Relaxed structures from a DFT study of atomic H adsorbed on Mo(110) precovered with 9.1 H per nm²

They can include metastable forms and reference structures, such as a clean host or a free molecule. Learned potentials proposed many of the starting structures, and made any amorphous part.

A slab (H16Mo100), relaxed in rev-vdW-DF2 with the first 50 atoms held:
116
Lattice="13.6343 0 0 -4.5448 12.8545 0 0 0 22.5" pbc="T T F"
Mo 0 0 6
Mo 2.727 0 6
Mo 5.454 0 6
Mo 8.181 0 6
Mo 10.907 0 6
Mo -0.909 2.571 6
Mo 1.818 2.571 6
Mo 4.545 2.571 6
Mo 7.272 2.571 6
Mo 9.998 2.571 6
Mo -1.818 5.142 6
Mo 0.909 5.142 6
Mo 3.636 5.142 6
Mo 6.363 5.142 6
Mo 9.089 5.142 6
Mo -2.727 7.713 6
Mo 0 7.713 6
Mo 2.727 7.713 6
Mo 5.454 7.713 6
Mo 8.181 7.713 6
Mo -3.636 10.284 6
Mo -0.909 10.284 6
Mo 1.818 10.284 6
Mo 4.545 10.284 6
Mo 7.272 10.284 6
Mo 0.909 1.286 8.226
Mo 3.636 1.286 8.226
Mo 6.363 1.286 8.226
Mo 9.089 1.286 8.226
Mo 11.816 1.286 8.226
Mo 0 3.856 8.226
Mo 2.727 3.856 8.226
Mo 5.454 3.856 8.226
Mo 8.181 3.856 8.226
Mo 10.907 3.856 8.226
Mo -0.909 6.427 8.226
Mo 1.818 6.427 8.226
Mo 4.545 6.427 8.226
Mo 7.272 6.427 8.226
Mo 9.999 6.427 8.226
Mo -1.818 8.998 8.226
Mo 0.909 8.998 8.226
Mo 3.636 8.998 8.226
Mo 6.363 8.998 8.226
Mo 9.089 8.998 8.226
Mo -2.727 11.569 8.226
Mo 0 11.569 8.226
Mo 2.727 11.569 8.226
Mo 5.454 11.569 8.226
Mo 8.181 11.569 8.226
Mo 1.826 2.566 10.446
Mo -1.808 5.135 10.446
Mo 3.645 5.138 10.446
Mo 6.363 5.135 10.444
Mo -0.902 10.274 10.448
Mo 7.276 10.276 10.449
Mo -4.539 12.846 10.444
Mo -0.905 2.569 10.464
Mo 4.543 2.569 10.457
Mo 7.281 2.574 10.46
Mo 10.008 2.569 10.453
Mo 0.92 5.135 10.452
Mo 9.096 5.136 10.451
Mo -2.727 7.708 10.454
Mo 0.005 7.713 10.456
Mo 2.729 7.715 10.461
Mo 5.463 7.712 10.46
Mo 8.182 7.714 10.453
Mo -3.631 10.286 10.454
Mo 1.821 10.278 10.45
Mo 4.55 10.283 10.453
Mo 0.924 12.85 10.451
Mo 3.639 12.849 10.453
Mo -1.817 12.853 10.453
Mo 6.366 12.851 10.453
Mo 0.978 1.236 12.637
Mo 3.644 1.283 12.599
Mo 9.151 1.251 12.632
Mo 11.839 1.265 12.627
Mo 0.037 3.848 12.62
Mo 2.775 3.816 12.648
Mo 5.468 3.85 12.59
Mo 8.186 3.86 12.62
Mo -0.856 6.384 12.623
Mo 1.841 6.388 12.621
Mo 4.603 6.385 12.623
Mo 7.321 6.401 12.607
Mo 10.029 6.409 12.605
Mo 0.938 8.983 12.618
Mo 3.64 9.007 12.632
Mo 9.116 8.979 12.622
Mo 0.034 11.549 12.619
Mo 2.777 11.538 12.609
Mo 8.223 11.546 12.633
Mo -2.726 11.558 12.592
Mo 5.473 11.565 12.585
Mo 6.371 1.257 12.664
Mo 10.927 3.834 12.653
Mo -1.795 8.996 12.661
Mo 6.379 8.981 12.662
H 7.685 0.347 13.728
H 4.919 0.368 13.734
H 13.133 0.351 13.733
H 1.329 2.929 13.733
H 6.744 2.937 13.706
H 9.477 2.95 13.729
H 12.23 2.929 13.716
H 3.132 5.475 13.732
H 11.289 5.502 13.73
H -0.499 8.064 13.719
H 2.215 8.074 13.712
H 4.94 8.077 13.721
H 7.668 8.071 13.736
H 10.402 8.084 13.719
H -1.431 10.656 13.721
H 6.749 10.661 13.721

A slab (H16Mo100), relaxed in rev-vdW-DF2 with the first 50 atoms held:
116
Lattice="13.6343 0 0 -4.5448 12.8545 0 0 0 22.5" pbc="T T F"
Mo 0 0 6
Mo 2.727 0 6
Mo 5.454 0 6
Mo 8.181 0 6
Mo 10.907 0 6
Mo -0.909 2.571 6
Mo 1.818 2.571 6
Mo 4.545 2.571 6
Mo 7.272 2.571 6
Mo 9.998 2.571 6
Mo -1.818 5.142 6
Mo 0.909 5.142 6
Mo 3.636 5.142 6
Mo 6.363 5.142 6
Mo 9.089 5.142 6
Mo -2.727 7.713 6
Mo 0 7.713 6
Mo 2.727 7.713 6
Mo 5.454 7.713 6
Mo 8.181 7.713 6
Mo -3.636 10.284 6
Mo -0.909 10.284 6
Mo 1.818 10.284 6
Mo 4.545 10.284 6
Mo 7.272 10.284 6
Mo 0.909 1.286 8.226
Mo 3.636 1.286 8.226
Mo 6.363 1.286 8.226
Mo 9.089 1.286 8.226
Mo 11.816 1.286 8.226
Mo 0 3.856 8.226
Mo 2.727 3.856 8.226
Mo 5.454 3.856 8.226
Mo 8.181 3.856 8.226
Mo 10.907 3.856 8.226
Mo -0.909 6.427 8.226
Mo 1.818 6.427 8.226
Mo 4.545 6.427 8.226
Mo 7.272 6.427 8.226
Mo 9.999 6.427 8.226
Mo -1.818 8.998 8.226
Mo 0.909 8.998 8.226
Mo 3.636 8.998 8.226
Mo 6.363 8.998 8.226
Mo 9.089 8.998 8.226
Mo -2.727 11.569 8.226
Mo 0 11.569 8.226
Mo 2.727 11.569 8.226
Mo 5.454 11.569 8.226
Mo 8.181 11.569 8.226
Mo -1.806 5.136 10.443
Mo 6.371 5.136 10.444
Mo -1.81 12.848 10.443
Mo 3.638 12.848 10.446
Mo 10.904 0 10.453
Mo -0.907 2.569 10.456
Mo 1.83 2.562 10.45
Mo 4.544 2.572 10.459
Mo 7.273 2.574 10.462
Mo 10.005 2.567 10.451
Mo 0.913 5.136 10.451
Mo 3.641 5.137 10.452
Mo 9.104 5.131 10.451
Mo -2.728 7.716 10.459
Mo 0.009 7.714 10.452
Mo 2.729 7.713 10.458
Mo 5.469 7.709 10.45
Mo 8.183 7.707 10.455
Mo -3.634 10.284 10.457
Mo -0.901 10.286 10.454
Mo 1.822 10.276 10.45
Mo 4.549 10.284 10.454
Mo 7.276 10.28 10.457
Mo -4.535 12.842 10.451
Mo 0.91 12.847 10.456
Mo 9.162 1.241 12.636
Mo 0.934 1.272 12.62
Mo 3.673 1.251 12.605
Mo 6.391 1.265 12.625
Mo 11.824 1.281 12.597
Mo 5.488 3.838 12.63
Mo 10.944 3.824 12.647
Mo 0.015 3.855 12.587
Mo 8.195 3.867 12.627
Mo -0.845 6.376 12.628
Mo 1.847 6.411 12.624
Mo 4.605 6.39 12.617
Mo 7.32 6.402 12.592
Mo 10.032 6.397 12.614
Mo -1.792 8.975 12.625
Mo 3.657 8.987 12.615
Mo -2.682 11.532 12.598
Mo 2.757 11.545 12.634
Mo -0.007 11.574 12.59
Mo 5.456 11.556 12.594
Mo 2.761 3.838 12.665
Mo 0.927 8.988 12.66
Mo 6.381 8.981 12.658
Mo 9.132 8.966 12.67
Mo 8.202 11.554 12.654
H 7.672 0.352 13.736
H 13.112 0.368 13.716
H 1.305 2.947 13.716
H 4.051 2.907 13.726
H 6.771 2.943 13.728
H 9.505 2.939 13.726
H 3.132 5.49 13.731
H 11.308 5.478 13.734
H -0.508 8.078 13.735
H 2.207 8.087 13.736
H 4.943 8.074 13.72
H 7.672 8.067 13.737
H 10.409 8.057 13.74
H 9.494 10.649 13.734
H 1.285 10.663 13.716
H 6.736 10.66 13.723

A slab (H16Mo100), relaxed in rev-vdW-DF2 with the first 50 atoms held:
116
Lattice="13.6343 0 0 -4.5448 12.8545 0 0 0 22.5" pbc="T T F"
Mo 0 0 6
Mo 2.727 0 6
Mo 5.454 0 6
Mo 8.181 0 6
Mo 10.907 0 6
Mo -0.909 2.571 6
Mo 1.818 2.571 6
Mo 4.545 2.571 6
Mo 7.272 2.571 6
Mo 9.998 2.571 6
Mo -1.818 5.142 6
Mo 0.909 5.142 6
Mo 3.636 5.142 6
Mo 6.363 5.142 6
Mo 9.089 5.142 6
Mo -2.727 7.713 6
Mo 0 7.713 6
Mo 2.727 7.713 6
Mo 5.454 7.713 6
Mo 8.181 7.713 6
Mo -3.636 10.284 6
Mo -0.909 10.284 6
Mo 1.818 10.284 6
Mo 4.545 10.284 6
Mo 7.272 10.284 6
Mo 0.909 1.286 8.226
Mo 3.636 1.286 8.226
Mo 6.363 1.286 8.226
Mo 9.089 1.286 8.226
Mo 11.816 1.286 8.226
Mo 0 3.856 8.226
Mo 2.727 3.856 8.226
Mo 5.454 3.856 8.226
Mo 8.181 3.856 8.226
Mo 10.907 3.856 8.226
Mo -0.909 6.427 8.226
Mo 1.818 6.427 8.226
Mo 4.545 6.427 8.226
Mo 7.272 6.427 8.226
Mo 9.999 6.427 8.226
Mo -1.818 8.998 8.226
Mo 0.909 8.998 8.226
Mo 3.636 8.998 8.226
Mo 6.363 8.998 8.226
Mo 9.089 8.998 8.226
Mo -2.727 11.569 8.226
Mo 0 11.569 8.226
Mo 2.727 11.569 8.226
Mo 5.454 11.569 8.226
Mo 8.181 11.569 8.226
Mo 2.736 0.002 10.446
Mo 1.825 2.568 10.446
Mo -1.812 5.136 10.445
Mo 3.641 5.136 10.446
Mo 6.364 5.133 10.446
Mo 0.007 7.709 10.445
Mo 8.182 7.703 10.447
Mo -3.626 10.285 10.447
Mo -0.907 2.575 10.459
Mo 4.543 2.572 10.458
Mo 7.28 2.57 10.459
Mo 10.008 2.57 10.456
Mo 0.914 5.138 10.45
Mo 9.094 5.14 10.451
Mo 2.724 7.71 10.459
Mo 5.463 7.713 10.457
Mo 10.905 7.715 10.457
Mo -0.906 10.28 10.451
Mo 1.822 10.275 10.456
Mo 4.552 10.28 10.451
Mo 7.284 10.275 10.458
Mo -4.542 12.846 10.457
Mo 0.913 12.847 10.459
Mo 3.649 12.845 10.452
Mo 6.369 12.849 10.451
Mo 9.152 1.235 12.632
Mo 0.971 1.26 12.624
Mo 3.654 1.261 12.621
Mo 11.843 1.267 12.629
Mo 5.483 3.847 12.621
Mo 8.184 3.848 12.621
Mo 0.027 3.853 12.613
Mo -0.885 6.41 12.625
Mo 1.83 6.403 12.613
Mo 4.589 6.377 12.623
Mo 7.329 6.398 12.603
Mo 10.003 6.423 12.585
Mo -1.813 8.995 12.585
Mo 3.662 8.98 12.629
Mo 6.375 8.99 12.628
Mo -2.68 11.525 12.603
Mo 2.796 11.527 12.632
Mo 5.496 11.539 12.582
Mo 0.009 11.568 12.621
Mo 8.192 11.56 12.628
Mo 6.41 1.252 12.653
Mo 2.758 3.834 12.655
Mo 10.924 3.838 12.655
Mo 0.932 8.988 12.655
Mo 9.115 8.98 12.655
H 7.696 0.343 13.743
H 4.931 0.368 13.734
H 13.143 0.355 13.717
H 1.313 2.948 13.728
H 4.048 2.922 13.717
H 6.75 2.941 13.733
H 9.488 2.929 13.717
H 12.216 2.936 13.722
H 3.112 5.492 13.727
H 11.271 5.513 13.717
H -0.532 8.103 13.717
H 2.213 8.071 13.722
H 4.955 8.058 13.717
H 7.68 8.088 13.736
H 1.31 10.646 13.717
H 9.478 10.63 13.736

A slab (H16Mo100), relaxed in rev-vdW-DF2 with the first 50 atoms held:
116
Lattice="13.6343 0 0 -4.5448 12.8545 0 0 0 22.5" pbc="T T F"
Mo 0 0 6
Mo 2.727 0 6
Mo 5.454 0 6
Mo 8.181 0 6
Mo 10.907 0 6
Mo -0.909 2.571 6
Mo 1.818 2.571 6
Mo 4.545 2.571 6
Mo 7.272 2.571 6
Mo 9.998 2.571 6
Mo -1.818 5.142 6
Mo 0.909 5.142 6
Mo 3.636 5.142 6
Mo 6.363 5.142 6
Mo 9.089 5.142 6
Mo -2.727 7.713 6
Mo 0 7.713 6
Mo 2.727 7.713 6
Mo 5.454 7.713 6
Mo 8.181 7.713 6
Mo -3.636 10.284 6
Mo -0.909 10.284 6
Mo 1.818 10.284 6
Mo 4.545 10.284 6
Mo 7.272 10.284 6
Mo 0.909 1.286 8.226
Mo 3.636 1.286 8.226
Mo 6.363 1.286 8.226
Mo 9.089 1.286 8.226
Mo 11.816 1.286 8.226
Mo 0 3.856 8.226
Mo 2.727 3.856 8.226
Mo 5.454 3.856 8.226
Mo 8.181 3.856 8.226
Mo 10.907 3.856 8.226
Mo -0.909 6.427 8.226
Mo 1.818 6.427 8.226
Mo 4.545 6.427 8.226
Mo 7.272 6.427 8.226
Mo 9.999 6.427 8.226
Mo -1.818 8.998 8.226
Mo 0.909 8.998 8.226
Mo 3.636 8.998 8.226
Mo 6.363 8.998 8.226
Mo 9.089 8.998 8.226
Mo -2.727 11.569 8.226
Mo 0 11.569 8.226
Mo 2.727 11.569 8.226
Mo 5.454 11.569 8.226
Mo 8.181 11.569 8.226
Mo 2.734 0.004 10.447
Mo 1.825 2.564 10.445
Mo -1.809 5.134 10.445
Mo 3.644 5.137 10.445
Mo 6.361 5.135 10.447
Mo 9.094 5.139 10.45
Mo 0.009 7.706 10.445
Mo 8.183 7.703 10.45
Mo -0.907 2.57 10.463
Mo 4.543 2.574 10.454
Mo 7.279 2.569 10.457
Mo 10.005 2.571 10.455
Mo 0.919 5.135 10.456
Mo -2.727 7.714 10.453
Mo 2.728 7.712 10.462
Mo 5.467 7.712 10.456
Mo -3.627 10.283 10.45
Mo -0.905 10.28 10.45
Mo 1.82 10.277 10.455
Mo 4.55 10.284 10.451
Mo 7.282 10.275 10.46
Mo -4.54 12.841 10.457
Mo 0.913 12.848 10.457
Mo 3.642 12.85 10.451
Mo 6.365 12.85 10.451
Mo 0.977 1.246 12.623
Mo 9.145 1.239 12.63
Mo 3.641 1.276 12.591
Mo 11.834 1.268 12.628
Mo 2.775 3.822 12.648
Mo 0.034 3.853 12.616
Mo 5.464 3.854 12.59
Mo 8.181 3.856 12.622
Mo -0.884 6.409 12.626
Mo 1.83 6.394 12.616
Mo 4.603 6.377 12.623
Mo 7.343 6.409 12.607
Mo 10.015 6.415 12.588
Mo -1.8 8.987 12.588
Mo 3.657 8.985 12.627
Mo 9.156 8.953 12.646
Mo -2.684 11.509 12.607
Mo 2.79 11.535 12.631
Mo 0.002 11.569 12.623
Mo 5.469 11.558 12.587
Mo 6.374 1.277 12.659
Mo 10.924 3.833 12.657
Mo 0.937 8.992 12.657
Mo 6.377 8.978 12.657
Mo 8.206 11.562 12.658
H 4.911 0.382 13.728
H 7.677 0.356 13.732
H 13.134 0.361 13.727
H 1.331 2.932 13.722
H 9.478 2.938 13.72
H 12.22 2.94 13.724
H 6.729 2.954 13.727
H 3.131 5.48 13.723
H 11.282 5.509 13.726
H -0.523 8.094 13.724
H 2.212 8.066 13.723
H 4.946 8.063 13.727
H 7.688 8.076 13.741
H 9.494 10.626 13.742
H 1.299 10.654 13.723
H 6.744 10.656 13.718

A slab (H17Mo100), relaxed in rev-vdW-DF2 with the first 50 atoms held:
117
Lattice="13.6343 0 0 -4.5448 12.8545 0 0 0 20" pbc="T T F"
Mo 0 0 6
Mo 2.727 0 6
Mo 5.454 0 6
Mo 8.181 0 6
Mo 10.907 0 6
Mo -0.909 2.571 6
Mo 1.818 2.571 6
Mo 4.545 2.571 6
Mo 7.272 2.571 6
Mo 9.998 2.571 6
Mo -1.818 5.142 6
Mo 0.909 5.142 6
Mo 3.636 5.142 6
Mo 6.363 5.142 6
Mo 9.089 5.142 6
Mo -2.727 7.713 6
Mo 0 7.713 6
Mo 2.727 7.713 6
Mo 5.454 7.713 6
Mo 8.181 7.713 6
Mo -3.636 10.284 6
Mo -0.909 10.284 6
Mo 1.818 10.284 6
Mo 4.545 10.284 6
Mo 7.272 10.284 6
Mo 0.909 1.286 8.226
Mo 3.636 1.286 8.226
Mo 6.363 1.286 8.226
Mo 9.089 1.286 8.226
Mo 11.816 1.286 8.226
Mo 0 3.856 8.226
Mo 2.727 3.856 8.226
Mo 5.454 3.856 8.226
Mo 8.181 3.856 8.226
Mo 10.907 3.856 8.226
Mo -0.909 6.427 8.226
Mo 1.818 6.427 8.226
Mo 4.545 6.427 8.226
Mo 7.272 6.427 8.226
Mo 9.999 6.427 8.226
Mo -1.818 8.998 8.226
Mo 0.909 8.998 8.226
Mo 3.636 8.998 8.226
Mo 6.363 8.998 8.226
Mo 9.089 8.998 8.226
Mo -2.727 11.569 8.226
Mo 0 11.569 8.226
Mo 2.727 11.569 8.226
Mo 5.454 11.569 8.226
Mo 8.181 11.569 8.226
Mo 10.006 2.567 10.446
Mo -1.812 5.136 10.446
Mo 0.914 5.134 10.444
Mo 3.643 5.134 10.448
Mo 6.367 5.136 10.447
Mo 9.096 5.137 10.445
Mo 8.187 7.71 10.447
Mo 7.281 10.28 10.448
Mo 6.371 12.852 10.444
Mo 1.826 2.57 10.46
Mo 4.554 2.568 10.455
Mo 7.273 2.574 10.459
Mo 12.723 2.572 10.46
Mo 0.009 7.713 10.454
Mo 2.728 7.707 10.453
Mo 5.45 7.715 10.459
Mo 10.905 7.711 10.459
Mo -3.63 10.275 10.455
Mo -0.902 10.28 10.45
Mo 1.826 10.278 10.453
Mo 4.55 10.284 10.453
Mo -4.541 12.847 10.461
Mo -1.806 12.846 10.453
Mo 0.914 12.849 10.45
Mo 3.638 12.845 10.454
Mo 3.698 1.236 12.63
Mo 6.386 1.267 12.627
Mo 9.149 1.257 12.623
Mo 11.836 1.261 12.623
Mo 0.029 3.845 12.623
Mo 8.209 3.846 12.615
Mo 2.738 3.856 12.614
Mo -0.862 6.38 12.623
Mo 1.864 6.4 12.596
Mo 4.562 6.41 12.614
Mo 7.328 6.387 12.618
Mo 10.017 6.403 12.615
Mo -1.794 8.981 12.627
Mo 0.92 8.991 12.625
Mo 6.384 8.988 12.614
Mo -2.66 11.527 12.63
Mo 0.043 11.538 12.582
Mo 5.494 11.534 12.596
Mo 2.737 11.56 12.625
Mo 8.185 11.558 12.614
Mo 0.952 1.255 12.658
Mo 5.472 3.841 12.658
Mo 10.94 3.833 12.656
Mo 3.646 8.99 12.673
Mo 9.11 8.986 12.658
H 2.239 0.344 13.745
H 7.686 0.357 13.714
H 13.115 0.358 13.725
H 1.307 2.941 13.725
H 4.036 2.931 13.714
H 6.769 2.93 13.718
H 9.499 2.945 13.731
H 12.232 2.919 13.717
H 5.834 5.498 13.727
H 11.296 5.487 13.731
H -0.502 8.06 13.713
H 2.208 8.088 13.736
H 4.952 8.067 13.713
H 7.668 8.092 13.727
H 10.401 8.066 13.718
H 4.017 10.647 13.735
H 9.489 10.642 13.714

A slab (H17Mo100), relaxed in rev-vdW-DF2 with the first 50 atoms held:
117
Lattice="13.6343 0 0 -4.5448 12.8545 0 0 0 20" pbc="T T F"
Mo 0 0 6
Mo 2.727 0 6
Mo 5.454 0 6
Mo 8.181 0 6
Mo 10.907 0 6
Mo -0.909 2.571 6
Mo 1.818 2.571 6
Mo 4.545 2.571 6
Mo 7.272 2.571 6
Mo 9.998 2.571 6
Mo -1.818 5.142 6
Mo 0.909 5.142 6
Mo 3.636 5.142 6
Mo 6.363 5.142 6
Mo 9.089 5.142 6
Mo -2.727 7.713 6
Mo 0 7.713 6
Mo 2.727 7.713 6
Mo 5.454 7.713 6
Mo 8.181 7.713 6
Mo -3.636 10.284 6
Mo -0.909 10.284 6
Mo 1.818 10.284 6
Mo 4.545 10.284 6
Mo 7.272 10.284 6
Mo 0.909 1.286 8.226
Mo 3.636 1.286 8.226
Mo 6.363 1.286 8.226
Mo 9.089 1.286 8.226
Mo 11.816 1.286 8.226
Mo 0 3.856 8.226
Mo 2.727 3.856 8.226
Mo 5.454 3.856 8.226
Mo 8.181 3.856 8.226
Mo 10.907 3.856 8.226
Mo -0.909 6.427 8.226
Mo 1.818 6.427 8.226
Mo 4.545 6.427 8.226
Mo 7.272 6.427 8.226
Mo 9.999 6.427 8.226
Mo -1.818 8.998 8.226
Mo 0.909 8.998 8.226
Mo 3.636 8.998 8.226
Mo 6.363 8.998 8.226
Mo 9.089 8.998 8.226
Mo -2.727 11.569 8.226
Mo 0 11.569 8.226
Mo 2.727 11.569 8.226
Mo 5.454 11.569 8.226
Mo 8.181 11.569 8.226
Mo 0.916 5.137 10.443
Mo 3.646 5.134 10.447
Mo 6.371 5.135 10.447
Mo 9.1 5.134 10.448
Mo 8.189 7.709 10.449
Mo -1.811 12.849 10.443
Mo 6.373 12.846 10.438
Mo -0.908 2.573 10.459
Mo 1.82 2.574 10.459
Mo 4.552 2.57 10.454
Mo 7.273 2.568 10.459
Mo 10.011 2.563 10.452
Mo -1.811 5.136 10.451
Mo -2.725 7.713 10.459
Mo 0.015 7.71 10.45
Mo 2.728 7.708 10.455
Mo 5.451 7.715 10.456
Mo -3.631 10.276 10.451
Mo -0.905 10.284 10.455
Mo 1.825 10.279 10.457
Mo 4.547 10.282 10.457
Mo 7.28 10.285 10.454
Mo -4.542 12.847 10.457
Mo 0.911 12.849 10.451
Mo 3.645 12.841 10.453
Mo 3.697 1.241 12.629
Mo 9.149 1.246 12.611
Mo 0.94 1.264 12.624
Mo 6.383 1.269 12.624
Mo 11.861 1.253 12.607
Mo 0.034 3.838 12.628
Mo 8.215 3.846 12.614
Mo 2.739 3.867 12.624
Mo -0.849 6.391 12.615
Mo 1.868 6.4 12.593
Mo 4.576 6.402 12.61
Mo 7.331 6.384 12.621
Mo 10.021 6.402 12.618
Mo -1.798 8.99 12.619
Mo 6.391 8.972 12.623
Mo -2.695 11.543 12.635
Mo 5.501 11.523 12.599
Mo 0.008 11.562 12.585
Mo 8.174 11.575 12.589
Mo 5.474 3.835 12.662
Mo 10.941 3.836 12.668
Mo 0.927 8.982 12.655
Mo 3.678 8.966 12.671
Mo 9.111 8.986 12.66
Mo 2.75 11.556 12.655
H 2.213 0.349 13.738
H 7.675 0.356 13.723
H 1.316 2.946 13.725
H 4.035 2.94 13.721
H 6.774 2.932 13.721
H 9.505 2.933 13.723
H 12.24 2.905 13.725
H 5.846 5.492 13.73
H 11.312 5.486 13.727
H -0.511 8.075 13.721
H 2.22 8.068 13.735
H 4.955 8.057 13.739
H 7.675 8.082 13.737
H 10.394 8.073 13.724
H 4.045 10.641 13.733
H 1.286 10.663 13.717
H 9.467 10.659 13.714

A slab (H17Mo100), relaxed in rev-vdW-DF2 with the first 50 atoms held:
117
Lattice="13.6343 0 0 -4.5448 12.8545 0 0 0 20" pbc="T T F"
Mo 0 0 6
Mo 2.727 0 6
Mo 5.454 0 6
Mo 8.181 0 6
Mo 10.907 0 6
Mo -0.909 2.571 6
Mo 1.818 2.571 6
Mo 4.545 2.571 6
Mo 7.272 2.571 6
Mo 9.998 2.571 6
Mo -1.818 5.142 6
Mo 0.909 5.142 6
Mo 3.636 5.142 6
Mo 6.363 5.142 6
Mo 9.089 5.142 6
Mo -2.727 7.713 6
Mo 0 7.713 6
Mo 2.727 7.713 6
Mo 5.454 7.713 6
Mo 8.181 7.713 6
Mo -3.636 10.284 6
Mo -0.909 10.284 6
Mo 1.818 10.284 6
Mo 4.545 10.284 6
Mo 7.272 10.284 6
Mo 0.909 1.286 8.226
Mo 3.636 1.286 8.226
Mo 6.363 1.286 8.226
Mo 9.089 1.286 8.226
Mo 11.816 1.286 8.226
Mo 0 3.856 8.226
Mo 2.727 3.856 8.226
Mo 5.454 3.856 8.226
Mo 8.181 3.856 8.226
Mo 10.907 3.856 8.226
Mo -0.909 6.427 8.226
Mo 1.818 6.427 8.226
Mo 4.545 6.427 8.226
Mo 7.272 6.427 8.226
Mo 9.999 6.427 8.226
Mo -1.818 8.998 8.226
Mo 0.909 8.998 8.226
Mo 3.636 8.998 8.226
Mo 6.363 8.998 8.226
Mo 9.089 8.998 8.226
Mo -2.727 11.569 8.226
Mo 0 11.569 8.226
Mo 2.727 11.569 8.226
Mo 5.454 11.569 8.226
Mo 8.181 11.569 8.226
Mo -1.816 5.135 10.444
Mo 3.64 5.133 10.447
Mo 6.366 5.135 10.446
Mo 5.465 7.704 10.448
Mo -3.626 10.277 10.445
Mo 1.832 10.277 10.44
Mo -4.528 12.851 10.45
Mo 8.188 0.001 10.455
Mo 10.908 0.001 10.456
Mo -0.904 2.572 10.454
Mo 1.822 2.568 10.454
Mo 4.546 2.574 10.458
Mo 7.278 2.574 10.458
Mo 10.003 2.564 10.452
Mo 0.904 5.144 10.452
Mo 9.098 5.133 10.45
Mo -2.725 7.715 10.464
Mo 0.006 7.71 10.451
Mo 2.728 7.711 10.457
Mo 8.18 7.711 10.457
Mo -0.894 10.274 10.453
Mo 4.55 10.276 10.452
Mo 7.278 10.278 10.452
Mo -1.812 12.85 10.454
Mo 0.912 12.853 10.457
Mo 11.849 1.27 12.616
Mo 0.002 3.846 12.591
Mo 2.746 3.843 12.649
Mo 5.479 3.84 12.608
Mo 10.938 3.83 12.634
Mo 8.19 3.858 12.613
Mo -0.837 6.384 12.634
Mo 1.825 6.425 12.599
Mo 4.57 6.412 12.623
Mo 7.305 6.395 12.598
Mo 10.022 6.399 12.619
Mo -1.807 9.01 12.632
Mo 0.943 8.969 12.644
Mo 3.65 8.997 12.585
Mo 9.124 8.98 12.63
Mo -2.678 11.541 12.594
Mo 0.041 11.546 12.605
Mo 2.795 11.519 12.629
Mo 5.492 11.544 12.626
Mo 8.243 11.53 12.618
Mo 0.927 1.27 12.658
Mo 3.671 1.254 12.661
Mo 6.4 1.253 12.658
Mo 9.138 1.254 12.655
Mo 6.395 8.978 12.667
H 7.687 0.344 13.74
H 2.214 0.351 13.735
H 4.952 0.352 13.741
H 10.404 0.363 13.743
H 13.127 0.357 13.725
H 4.023 2.937 13.728
H 6.759 2.936 13.713
H 9.487 2.945 13.716
H 1.28 2.95 13.72
H 3.109 5.513 13.718
H 11.305 5.489 13.73
H 7.686 8.049 13.726
H -0.494 8.083 13.728
H 4.935 8.09 13.717
H 10.411 8.076 13.719
H 1.315 10.624 13.728
H 6.775 10.627 13.737

A slab (H17Mo100), relaxed in rev-vdW-DF2 with the first 50 atoms held:
117
Lattice="13.6343 0 0 -4.5448 12.8545 0 0 0 20" pbc="T T F"
Mo 0 0 6
Mo 2.727 0 6
Mo 5.454 0 6
Mo 8.181 0 6
Mo 10.907 0 6
Mo -0.909 2.571 6
Mo 1.818 2.571 6
Mo 4.545 2.571 6
Mo 7.272 2.571 6
Mo 9.998 2.571 6
Mo -1.818 5.142 6
Mo 0.909 5.142 6
Mo 3.636 5.142 6
Mo 6.363 5.142 6
Mo 9.089 5.142 6
Mo -2.727 7.713 6
Mo 0 7.713 6
Mo 2.727 7.713 6
Mo 5.454 7.713 6
Mo 8.181 7.713 6
Mo -3.636 10.284 6
Mo -0.909 10.284 6
Mo 1.818 10.284 6
Mo 4.545 10.284 6
Mo 7.272 10.284 6
Mo 0.909 1.286 8.226
Mo 3.636 1.286 8.226
Mo 6.363 1.286 8.226
Mo 9.089 1.286 8.226
Mo 11.816 1.286 8.226
Mo 0 3.856 8.226
Mo 2.727 3.856 8.226
Mo 5.454 3.856 8.226
Mo 8.181 3.856 8.226
Mo 10.907 3.856 8.226
Mo -0.909 6.427 8.226
Mo 1.818 6.427 8.226
Mo 4.545 6.427 8.226
Mo 7.272 6.427 8.226
Mo 9.999 6.427 8.226
Mo -1.818 8.998 8.226
Mo 0.909 8.998 8.226
Mo 3.636 8.998 8.226
Mo 6.363 8.998 8.226
Mo 9.089 8.998 8.226
Mo -2.727 11.569 8.226
Mo 0 11.569 8.226
Mo 2.727 11.569 8.226
Mo 5.454 11.569 8.226
Mo 8.181 11.569 8.226
Mo -0.9 2.564 10.444
Mo 4.558 2.566 10.443
Mo 6.375 5.145 10.45
Mo 1.828 10.27 10.45
Mo 4.55 10.279 10.441
Mo 9.996 10.275 10.45
Mo -1.81 12.846 10.448
Mo 0 0.002 10.461
Mo 10.905 0.003 10.458
Mo 1.834 2.559 10.45
Mo 7.276 2.566 10.453
Mo 10.005 2.565 10.45
Mo -1.805 5.138 10.453
Mo 0.912 5.136 10.453
Mo 3.635 5.145 10.459
Mo 9.095 5.137 10.457
Mo -2.722 7.713 10.457
Mo 0.006 7.71 10.457
Mo 2.73 7.713 10.457
Mo 5.46 7.716 10.451
Mo 8.185 7.709 10.454
Mo -0.906 10.283 10.45
Mo 7.267 10.279 10.453
Mo 3.647 12.847 10.451
Mo 0.911 12.853 10.457
Mo 0.923 1.296 12.626
Mo 3.672 1.254 12.648
Mo 6.376 1.284 12.591
Mo 11.848 1.268 12.629
Mo 0.057 3.823 12.594
Mo 2.761 3.824 12.615
Mo 5.52 3.804 12.629
Mo 8.215 3.847 12.616
Mo 10.97 3.818 12.618
Mo 4.569 6.406 12.624
Mo 10.034 6.401 12.646
Mo -1.799 8.974 12.614
Mo 3.68 8.962 12.595
Mo 6.355 9.005 12.586
Mo -2.659 11.532 12.626
Mo 5.49 11.533 12.608
Mo 0.005 11.56 12.59
Mo 2.749 11.555 12.62
Mo 8.202 11.553 12.624
Mo 9.12 1.266 12.662
Mo -0.864 6.383 12.652
Mo 1.868 6.397 12.672
Mo 7.283 6.421 12.65
Mo 0.927 8.981 12.655
Mo 9.105 8.993 12.651
H 10.412 0.338 13.724
H 2.233 0.371 13.725
H 7.667 0.378 13.72
H 13.133 0.373 13.724
H 4.039 2.905 13.735
H 9.499 2.921 13.723
H 0.416 5.485 13.746
H 3.141 5.484 13.741
H 5.851 5.505 13.731
H 8.571 5.521 13.731
H 11.32 5.484 13.729
H -0.514 8.076 13.724
H 2.231 8.076 13.732
H 7.635 8.099 13.711
H 10.38 8.074 13.731
H 1.292 10.649 13.713
H 9.478 10.655 13.734
